Relaxed crystal structures

CaGeBi (Cmcm), relaxed in rev-vdW-DF2:
{"group": "Cmcm", "cell": {"a": 4.536, "b": 17.379, "c": 4.137}, "sites": [["Ca", "4c", 0, 0.0909, 0.25], ["Ge", "4c", 0, 0.4548, 0.25], ["Bi", "4c", 0, 0.7304, 0.25]]}

CaBi (P63/mmc), relaxed in rev-vdW-DF2:
{"group": "P6_3/mmc", "cell": {"a": 4.89, "c": 6.619}, "sites": [["Bi", "2a", 0, 0, 0], ["Ca", "2c", "1/3", "2/3", 0.25]]}

CaBi (Fm-3m), relaxed in rev-vdW-DF2:
{"group": "Fm-3m", "cell": {"a": 6.47}, "sites": [["Ca", "4a", 0, 0, 0], ["Bi", "4b", 0.5, 0.5, 0.5]]}

NaCa2Bi3 (P-62m), relaxed in rev-vdW-DF2:
{"group": "P-62m", "cell": {"a": 8.597, "c": 6.534}, "sites": [["Ca", "1a", 0, 0, 0], ["Na", "2c", "1/3", "2/3", 0], ["Ca", "3g", 0.6572, 0, 0.5], ["Bi", "6i", 0.3275, 0, 0.2608]]}

Ca2BiO (I4/mcm), relaxed in rev-vdW-DF2:
{"group": "I4/mcm", "cell": {"a": 7.898, "c": 6.325}, "sites": [["Bi", "4a", 0, 0, 0.25], ["O", "4b", 0, 0.5, 0.25], ["Ca", "8h", 0.1414, 0.6414, 0]]}

Ca4BiO4 (I4/mmm), relaxed in rev-vdW-DF2:
{"group": "I4/mmm", "cell": {"a": 3.36, "c": 25.721}, "sites": [["Bi", "2a", 0, 0, 0], ["O", "4e", 0, 0, 0.1123], ["Ca", "4e", 0, 0, 0.2035], ["O", "4e", 0, 0, 0.2974], ["Ca", "4e", 0, 0, 0.3909]]}

BaCa2Bi3 (P-62m), relaxed in rev-vdW-DF2:
{"group": "P-62m", "cell": {"a": 8.777, "c": 6.79}, "sites": [["Ca", "1a", 0, 0, 0], ["Ba", "2c", "1/3", "2/3", 0], ["Ca", "3g", 0.6584, 0, 0.5], ["Bi", "6i", 0.3173, 0, 0.2665]]}

CaBi (P63/mmc), relaxed in rev-vdW-DF2:
{"group": "P6_3/mmc", "cell": {"a": 4.981, "c": 12.505}, "sites": [["Ca", "2a", 0, 0, 0], ["Ca", "2c", "1/3", "2/3", 0.25], ["Bi", "4f", "1/3", "2/3", 0.6247]]}

BaCa2Bi3 (P63/mcm), relaxed in rev-vdW-DF2:
{"group": "P6_3/mcm", "cell": {"a": 8.849, "c": 13.327}, "sites": [["Ca", "2b", 0, 0, 0], ["Ba", "4d", "1/3", "2/3", 0], ["Ca", "6g", 0.6592, 0, 0.25], ["Bi", "12k", 0.3187, 0, 0.1343]]}

SrCa3Bi2O2 (Fmm2), relaxed in rev-vdW-DF2:
{"group": "Fmm2", "cell": {"a": 11.496, "b": 6.389, "c": 11.18}, "sites": [["Sr", "4a", 0, 0, 0.149], ["Ca", "4a", 0, 0, 0.8569], ["Ca", "8d", 0.1389, 0, 0.4962], ["O", "8c", 0, 0.2562, 0.992], ["Bi", "8b", 0.25, 0.25, 0.2487]]}

BaCa2Bi3 (Cmcm), relaxed in rev-vdW-DF2:
{"group": "Cmcm", "cell": {"a": 15.313, "b": 8.734, "c": 6.74}, "sites": [["Ba", "4c", 0, 0.3455, 0.25], ["Ca", "8g", 0.1624, 0.83, 0.25], ["Bi", "4a", 0, 0, 0], ["Bi", "8e", 0.3165, 0, 0]]}

BaCa2Bi3 (Cmmm), relaxed in rev-vdW-DF2:
{"group": "Cmmm", "cell": {"a": 9.537, "b": 8.98, "c": 13.605}, "sites": [["Ba", "4e", 0.25, 0.25, 0], ["Ca", "8m", 0.25, 0.25, 0.3434], ["Bi", "4h", 0.3406, 0, 0.5], ["Bi", "8o", 0.1601, 0, 0.1893]]}

BaCa2Bi3 (P4/mmm), relaxed in rev-vdW-DF2:
{"group": "P4/mmm", "cell": {"a": 3.812, "c": 13.463}, "sites": [["Ba", "1a", 0, 0, 0], ["Ca", "2g", 0, 0, 0.3409], ["Bi", "1d", 0.5, 0.5, 0.5], ["Bi", "2h", 0.5, 0.5, 0.1849]]}

BaCa2Bi3 (Pmmm), relaxed in rev-vdW-DF2:
{"group": "Pmmm", "cell": {"a": 4.02, "b": 4.379, "c": 11.232}, "sites": [["Ba", "1a", 0, 0, 0], ["Ca", "2q", 0, 0, 0.3403], ["Bi", "1h", 0.5, 0.5, 0.5], ["Bi", "2t", 0.5, 0.5, 0.1991]]}
